Relaxed structures: I-4 Ni3P(110) on Fm-3m BaF2(110)

2 cells of Ni3P(110) on 2 of BaF2(110), with [001] along [1-10]; the film is strained by +0.8% and −1.6% in the plane and +0.5% along its normal. The learned potential PET-MAD placed the film on the substrate, for up to three pairs of terminations. DFT then relaxed up to 6 Å on each side of the interface, with the rest of the substrate held and the rest of the film rigid, and the same atoms of each slab alone.

The interface (18 Ba, 36 F, 48 Ni and 16 P atoms), relaxed in r2SCAN+rVV10:
118
Lattice="4.3524 0 0 0 12.3104 0 0 0 44.8" pbc="T T F"
F 2.176 1.424 6.996
F 2.177 4.73 6.985
F 2.176 7.579 6.996
F 2.177 10.885 6.985
Ba 4.351 0 7.073
Ba 4.351 6.155 7.073
F 0 1.529 9.13
Ba 2.174 3.079 9.051
F 4.351 4.629 9.129
F 0 7.684 9.13
Ba 2.174 9.234 9.051
F 4.351 10.784 9.129
Ba 4.351 0 11.325
F 2.175 1.545 11.293
F 2.177 4.61 11.293
Ba 4.351 6.156 11.325
F 2.175 7.7 11.293
F 2.177 10.765 11.293
F 0 1.539 13.491
Ba 2.176 3.078 13.491
F 0 4.616 13.491
F 0 7.694 13.491
Ba 2.176 9.233 13.491
F 0 10.772 13.491
Ba 0 0 15.667
F 2.176 1.539 15.667
F 2.176 4.616 15.667
Ba 0 6.155 15.667
F 2.176 7.694 15.667
F 2.176 10.772 15.667
F 0 1.539 17.843
Ba 2.176 3.078 17.843
F 0 4.616 17.843
F 0 7.694 17.843
Ba 2.176 9.233 17.843
F 0 10.772 17.843
F 2.17 1.501 19.978
F 2.186 4.65 19.978
Ba 0.006 6.174 20.014
Ba 4.348 12.29 20.012
F 2.183 7.735 20.099
F 2.17 10.725 20.101
F 4.322 1.536 22.117
F 0.042 4.623 22.116
Ba 2.18 3.077 22.168
F 0.022 7.722 22.272
Ba 2.178 9.239 22.346
F 4.328 10.758 22.257
F 2.045 1.376 24.126
F 2.315 4.83 24.051
Ba 4.211 0.069 24.278
Ba 0.15 6.106 24.279
F 1.986 10.719 24.597
F 2.391 7.704 24.756
Ni 2.827 7.919 26.747
Ni 1.799 10.367 26.69
Ni 3.994 4.129 27.025
P 4.034 9.68 27.044
Ni 0.666 1.745 27.109
P 1.82 3.513 27.165
Ni 1.72 5.662 27.317
Ni 3.892 11.827 27.371
P 3.899 6.221 27.625
P 1.755 0.001 27.679
Ni 0.751 8.009 27.983
Ni 2.926 1.849 28.081
Ni 2.881 9.336 28.924
Ni 0.776 10.476 28.956
Ni 0.633 3.174 29.147
Ni 2.835 4.403 29.077
Ni 2.813 6.996 29.408
Ni 0.642 0.791 29.475
Ni 0.642 5.762 29.556
Ni 2.846 11.883 29.599
Ni 0.752 8.321 30.402
Ni 2.905 2.165 30.47
P 3.866 10.172 30.712
P 1.687 4.019 30.811
P 1.847 0.497 31.345
P 4.022 6.677 31.315
Ni 3.854 4.425 31.371
Ni 1.645 10.558 31.356
Ni 0.664 2.287 31.741
Ni 1.872 6.102 31.711
Ni 2.854 8.462 31.697
Ni 4.048 12.241 31.735
Ni 2.839 1.67 33.106
Ni 1.869 4.04 33.061
Ni 0.662 7.825 33.106
Ni 4.045 10.195 33.061
Ni 3.848 5.698 33.432
Ni 1.672 11.853 33.432
P 4.022 3.459 33.462
P 1.846 9.615 33.462
P 1.682 6.085 34.011
P 3.858 12.24 34.011
Ni 0.733 1.791 34.336
Ni 2.909 7.946 34.336
Ni 0.661 4.369 35.232
Ni 2.837 10.524 35.232
Ni 2.833 3.18 35.354
Ni 0.657 9.335 35.354
Ni 2.835 0.806 35.682
Ni 2.864 5.74 35.745
Ni 0.659 6.962 35.682
Ni 0.688 11.895 35.745
Ni 0.755 2.109 36.727
Ni 2.931 8.264 36.727
P 3.947 3.937 37.18
P 1.77 10.093 37.18
Ni 1.745 4.443 37.522
Ni 3.921 10.598 37.522
P 4.029 0.443 37.656
P 1.853 6.598 37.656
Ni 2.848 2.202 37.754
Ni 4.025 6 37.831
Ni 0.672 8.357 37.754
Ni 1.849 12.155 37.831

The strained slab of I-4 Ni3P(110) alone (48 Ni and 16 P atoms), relaxed in r2SCAN+rVV10:
64
Lattice="4.3524 0 0 0 12.3104 0 0 0 24" pbc="T T F"
Ni 0.663 1.754 6.632
Ni 4.001 4.13 6.555
Ni 2.839 7.909 6.632
Ni 1.825 10.285 6.555
P 1.837 3.511 6.713
P 4.013 9.667 6.713
Ni 1.739 5.659 6.874
Ni 3.915 11.814 6.874
P 1.772 0.032 7.198
P 3.948 6.187 7.197
Ni 2.935 1.854 7.647
Ni 0.758 8.009 7.647
Ni 2.856 4.382 8.636
Ni 0.68 10.537 8.636
Ni 0.649 3.174 8.694
Ni 2.826 9.329 8.694
Ni 0.65 0.798 9.027
Ni 2.826 6.953 9.027
Ni 0.662 5.744 9.143
Ni 2.839 11.899 9.144
Ni 2.918 2.164 10.043
Ni 0.742 8.32 10.043
P 1.691 4.017 10.38
P 3.867 10.172 10.38
P 1.843 0.503 10.908
P 4.019 6.659 10.908
Ni 3.85 4.417 10.958
Ni 1.674 10.572 10.958
Ni 0.672 2.29 11.327
Ni 1.865 6.097 11.311
Ni 2.848 8.445 11.327
Ni 4.041 12.252 11.312
Ni 2.837 1.674 12.698
Ni 1.867 4.044 12.652
Ni 0.66 7.83 12.698
Ni 4.043 10.2 12.652
Ni 3.846 5.703 13.024
Ni 1.67 11.858 13.024
P 4.021 3.464 13.054
P 1.844 9.619 13.054
P 1.68 6.089 13.603
P 3.856 12.244 13.603
Ni 0.731 1.795 13.928
Ni 2.907 7.95 13.928
Ni 0.659 4.374 14.824
Ni 2.836 10.529 14.824
Ni 2.832 3.184 14.946
Ni 0.655 9.34 14.946
Ni 2.833 0.811 15.274
Ni 2.862 5.744 15.337
Ni 0.657 6.966 15.274
Ni 0.686 11.9 15.337
Ni 0.753 2.114 16.318
Ni 2.929 8.269 16.318
P 3.945 3.942 16.772
P 1.768 10.097 16.772
Ni 1.743 4.447 17.114
Ni 3.919 10.603 17.114
P 4.027 0.447 17.248
P 1.851 6.603 17.248
Ni 2.846 2.206 17.346
Ni 0.67 8.361 17.346
Ni 4.023 6.005 17.423
Ni 1.847 12.16 17.423
